Relaxed structures: Pm-3m RbHgF3(110) on Pm-3m LaAlO3(110)

3 cells of RbHgF3(110) on 4 of LaAlO3(110), with [1-11] along [001]; the film is strained by −3.8% and −3.8% in the plane and +4.8% along its normal. The learned potential PET-MAD placed the film on the substrate, for up to three pairs of terminations. DFT then relaxed up to 6 Å on each side of the interface, with the rest of the substrate held and the rest of the film rigid, and the same atoms of each slab alone.

The interface (28 Al, 63 F, 21 Hg, 28 La, 84 O and 21 Rb atoms), relaxed in r2SCAN+rVV10:
245
Lattice="7.5497 0 0 0 10.6769 0 0 0 56" pbc="T T F"
O 1.888 4.324 7.365
O 5.663 4.324 7.365
O 1.888 9.662 7.365
O 5.663 9.662 7.365
O 0.001 2.528 8.266
O 3.776 2.528 8.266
La 0.001 5.275 8.33
La 3.776 5.275 8.33
O 0.001 7.867 8.266
O 3.776 7.867 8.266
La 0.001 10.613 8.33
La 3.776 10.613 8.33
Al 1.889 2.824 8.439
Al 5.664 2.824 8.439
Al 1.889 8.163 8.439
Al 5.664 8.163 8.439
O 1.889 1.278 9.574
O 5.664 1.278 9.574
O 1.889 6.617 9.574
O 5.664 6.617 9.574
O 1.887 3.895 9.891
O 5.662 3.895 9.891
O 1.887 9.234 9.891
O 5.662 9.234 9.891
O 0 0.019 11.049
Al 1.888 0.003 11.049
O 3.775 0.019 11.049
Al 5.663 0.003 11.049
Al 1.888 5.342 11.049
Al 5.663 5.342 11.049
O 0 5.357 11.049
O 3.775 5.357 11.049
La 3.773 2.647 11.075
La 7.548 2.647 11.075
La 3.773 7.986 11.075
La 7.548 7.986 11.075
O 1.888 1.38 12.343
O 5.663 1.38 12.343
O 1.888 6.718 12.343
O 5.663 6.718 12.343
O 1.89 4.064 12.457
O 5.664 4.064 12.457
O 1.89 9.403 12.457
O 5.664 9.403 12.457
La 0 0 13.725
La 3.775 0 13.725
O 0 2.669 13.725
Al 1.887 2.669 13.725
O 3.775 2.669 13.725
Al 5.662 2.669 13.725
La 0 5.338 13.725
La 3.775 5.338 13.725
O 0 8.008 13.725
Al 1.887 8.008 13.725
O 3.775 8.008 13.725
Al 5.662 8.008 13.725
O 1.887 1.335 15.06
O 5.662 1.335 15.06
O 1.887 4.004 15.06
O 5.662 4.004 15.06
O 1.887 6.673 15.06
O 5.662 6.673 15.06
O 1.887 9.342 15.06
O 5.662 9.342 15.06
O 0 0 16.394
Al 1.887 0 16.394
O 3.775 0 16.394
Al 5.662 0 16.394
La 0 2.669 16.394
La 3.775 2.669 16.394
O 0 5.338 16.394
Al 1.887 5.338 16.394
O 3.775 5.338 16.394
Al 5.662 5.338 16.394
La 0 8.008 16.394
La 3.775 8.008 16.394
O 1.887 1.335 17.729
O 5.662 1.335 17.729
O 1.887 4.004 17.729
O 5.662 4.004 17.729
O 1.887 6.673 17.729
O 5.662 6.673 17.729
O 1.887 9.342 17.729
O 5.662 9.342 17.729
La 0 0 19.064
La 3.775 0 19.064
O 0 2.669 19.064
Al 1.887 2.669 19.064
O 3.775 2.669 19.064
Al 5.662 2.669 19.064
La 0 5.338 19.064
La 3.775 5.338 19.064
O 0 8.008 19.064
Al 1.887 8.008 19.064
O 3.775 8.008 19.064
Al 5.662 8.008 19.064
O 5.732 1.313 20.387
O 1.822 1.367 20.443
O 1.897 4.037 20.361
O 5.647 3.979 20.435
O 5.708 6.65 20.373
O 1.84 6.698 20.423
O 5.658 9.33 20.419
O 1.889 9.374 20.386
Al 1.911 0.005 21.742
Al 5.641 0.013 21.727
O 3.772 0.112 21.672
La 0.005 2.675 21.719
Al 1.909 5.334 21.733
O 3.772 5.417 21.674
La 0.004 7.992 21.704
La 3.764 2.705 21.768
O 7.545 5.261 21.773
Al 5.636 5.353 21.755
La 3.789 7.972 21.757
O 0.003 10.604 21.839
O 1.972 3.94 22.986
O 5.715 6.748 23.012
O 5.647 1.351 23.078
O 5.533 4.071 23.14
O 1.847 6.624 23.121
O 2.082 9.336 23.054
O 5.492 9.417 23.098
O 1.873 1.264 23.184
O 7.518 2.706 24.239
O 0.015 8.252 24.177
La 0.014 0.021 24.345
La 0.044 5.28 24.324
Al 5.706 8.054 24.349
La 3.799 0.037 24.383
Al 5.648 2.691 24.389
Al 1.88 8.055 24.371
O 3.76 2.561 24.471
Al 1.852 2.739 24.455
O 3.778 7.819 24.456
La 3.699 5.333 24.658
O 1.772 4.207 25.572
F 5.989 6.665 25.577
O 1.951 9.545 25.609
F 5.78 1.33 25.703
O 5.661 3.998 25.735
F 1.615 6.858 25.673
O 5.569 9.327 25.741
F 1.691 1.468 25.822
F 3.831 5.886 27.003
Hg 4.498 8.087 27.034
Hg 6.738 3.766 27.34
Hg 1.764 9.75 27.586
Rb 3.228 3.062 27.679
Rb 6.118 0.068 28.107
Rb 1.314 6.331 28.141
F 3.509 0.396 28.613
F 6.471 7.892 28.732
F 3.194 8.091 28.763
F 0.354 3.814 29.003
F 5.578 2.4 29.477
F 0.974 9.883 29.526
F 3.338 5.112 29.649
F 2.347 2.444 30.51
Hg 4.109 1.178 30.72
Hg 6.799 8.328 30.803
Hg 1.754 4.573 30.944
Rb 5.585 4.763 31.072
F 0.446 6.446 31.084
F 5.454 10.108 31.11
Rb 0.18 1.181 31.281
Rb 2.946 8.339 31.323
F 2.926 0.326 32.554
F 5.443 2.106 32.554
F 0.41 3.885 32.554
F 2.926 5.665 32.554
F 5.443 7.444 32.554
F 0.41 9.223 32.554
F 0.41 1.216 34.232
Rb 2.926 2.995 34.232
Hg 6.701 2.995 34.232
F 5.443 4.775 34.232
Rb 0.41 6.554 34.232
Hg 4.185 6.554 34.232
F 2.926 8.334 34.232
Hg 1.668 10.113 34.232
Rb 5.443 10.113 34.232
F 2.926 0.326 35.909
F 5.443 2.106 35.909
F 0.41 3.885 35.909
F 2.926 5.665 35.909
F 5.443 7.444 35.909
F 0.41 9.223 35.909
Rb 0.41 1.216 37.587
Hg 4.185 1.216 37.587
F 2.926 2.995 37.587
Hg 1.668 4.775 37.587
Rb 5.443 4.775 37.587
F 0.41 6.554 37.587
Rb 2.926 8.334 37.587
Hg 6.701 8.334 37.587
F 5.443 10.113 37.587
F 2.926 0.326 39.264
F 5.443 2.106 39.264
F 0.41 3.885 39.264
F 2.926 5.665 39.264
F 5.443 7.444 39.264
F 0.41 9.223 39.264
F 0.41 1.216 40.942
Rb 2.926 2.995 40.942
Hg 6.701 2.995 40.942
F 5.443 4.775 40.942
Rb 0.41 6.554 40.942
Hg 4.185 6.554 40.942
F 2.926 8.334 40.942
Hg 1.668 10.113 40.942
Rb 5.443 10.113 40.942
F 2.926 0.326 42.62
F 5.443 2.106 42.62
F 0.41 3.885 42.62
F 2.926 5.665 42.62
F 5.443 7.444 42.62
F 0.41 9.223 42.62
Rb 0.397 1.21 44.168
Rb 5.43 4.769 44.168
Rb 2.913 8.328 44.168
Hg 4.185 1.214 44.322
F 3.1 3.117 44.259
Hg 1.668 4.773 44.322
F 0.584 6.676 44.259
Hg 6.702 8.332 44.322
F 5.617 10.235 44.259
F 2.671 0.148 45.61
F 0.154 3.707 45.61
F 5.188 7.266 45.61
F 5.305 2.006 46.211
F 2.788 5.565 46.211
F 0.272 9.124 46.211
Rb 2.767 2.881 47.36
Rb 0.25 6.441 47.36
Rb 5.283 9.999 47.36
Hg 6.672 2.972 47.652
Hg 4.156 6.531 47.652
Hg 1.639 10.09 47.652
F 7.481 0.875 47.831
F 4.965 4.434 47.831
F 2.448 7.993 47.831
F 3.166 0.495 48.619
F 0.649 4.054 48.619
F 5.682 7.613 48.619

The strained slab of Pm-3m RbHgF3(110) alone (63 F, 21 Hg and 21 Rb atoms), relaxed in r2SCAN+rVV10:
105
Lattice="7.5497 0 0 0 10.6769 0 0 0 35.84" pbc="T T F"
F 0.436 3.863 6.844
F 5.476 7.664 6.93
F 3.271 0.49 7.112
F 2.154 7.874 7.268
Hg 6.598 2.935 8.026
Hg 3.959 6.686 7.993
Hg 1.816 9.954 8.037
Rb 0.021 6.349 8.06
Rb 2.7 2.939 8.205
Rb 5.518 10.037 8.255
F 0.334 0.971 8.441
F 5.048 4.702 8.354
F 5.166 1.965 9.211
F 2.496 5.783 9.35
F 0.463 8.826 9.409
F 0.177 3.778 9.952
F 5.062 7.496 9.963
F 2.911 10.591 10.053
F 3.103 3.098 11.14
F 5.885 10.395 11.136
Hg 4.252 1.198 11.284
Hg 1.672 4.804 11.278
Hg 6.704 8.342 11.263
Rb 0.583 1.251 11.38
Rb 5.458 4.835 11.391
Rb 2.835 8.266 11.559
F 0.407 6.575 11.702
F 2.937 0.327 12.965
F 5.453 2.107 12.965
F 0.42 3.886 12.965
F 2.937 5.666 12.965
F 5.453 7.445 12.965
F 0.42 9.225 12.965
F 0.42 1.217 14.643
Rb 2.937 2.997 14.643
Hg 6.712 2.997 14.643
F 5.453 4.776 14.643
Rb 0.42 6.556 14.643
Hg 4.195 6.556 14.643
F 2.937 8.335 14.643
Hg 1.679 10.114 14.643
Rb 5.453 10.114 14.643
F 2.937 0.327 16.32
F 5.453 2.107 16.32
F 0.42 3.886 16.32
F 2.937 5.666 16.32
F 5.453 7.445 16.32
F 0.42 9.225 16.32
Rb 0.42 1.217 17.998
Hg 4.195 1.217 17.998
F 2.937 2.997 17.998
Hg 1.679 4.776 17.998
Rb 5.453 4.776 17.998
F 0.42 6.556 17.998
Rb 2.937 8.335 17.998
Hg 6.712 8.335 17.998
F 5.453 10.114 17.998
F 2.937 0.327 19.676
F 5.453 2.107 19.676
F 0.42 3.886 19.676
F 2.937 5.666 19.676
F 5.453 7.445 19.676
F 0.42 9.225 19.676
F 0.42 1.217 21.353
Rb 2.937 2.997 21.353
Hg 6.712 2.997 21.353
F 5.453 4.776 21.353
Rb 0.42 6.556 21.353
Hg 4.195 6.556 21.353
F 2.937 8.335 21.353
Hg 1.679 10.114 21.353
Rb 5.453 10.114 21.353
F 2.937 0.327 23.031
F 5.453 2.107 23.031
F 0.42 3.886 23.031
F 2.937 5.666 23.031
F 5.453 7.445 23.031
F 0.42 9.225 23.031
Rb 0.407 1.211 24.579
Rb 5.44 4.77 24.579
Rb 2.924 8.329 24.579
Hg 4.195 1.215 24.733
F 3.111 3.118 24.67
Hg 1.679 4.774 24.733
F 0.594 6.678 24.67
Hg 6.712 8.333 24.733
F 5.627 10.236 24.67
F 2.681 0.149 26.021
F 0.165 3.708 26.021
F 5.198 7.267 26.021
F 5.315 2.007 26.622
F 2.799 5.566 26.622
F 0.282 9.125 26.622
Rb 2.777 2.883 27.771
Rb 0.26 6.442 27.771
Rb 5.294 10.001 27.771
Hg 6.683 2.973 28.063
Hg 4.166 6.532 28.063
Hg 1.649 10.091 28.063
F 7.492 0.876 28.242
F 4.975 4.435 28.242
F 2.458 7.994 28.242
F 3.176 0.496 29.03
F 0.659 4.055 29.03
F 5.693 7.614 29.03
